Relaxed surfaces of WSe2 (P-6m2)

Miller indices refer to the conventional cell with roughly a = 3.2 Å, c = 6.9 Å. A slab's termination, or an adsorbate's site, needn't be the most stable one. Unless it was free, the lattice is the bulk crystal's, which may come from another functional.

A (0001) slab (4 Se and 2 W atoms), relaxed in r2SCAN+rVV10:
6
Lattice="3.2973 0 0 -1.6486 2.8555 0 0 0 25.2577" pbc="T T F"
Se 0 1.904 7.37
W 0 0 9.036
Se 0 1.904 10.702
Se 0 1.904 14.555
W 0 0 16.221
Se 0 1.904 17.888
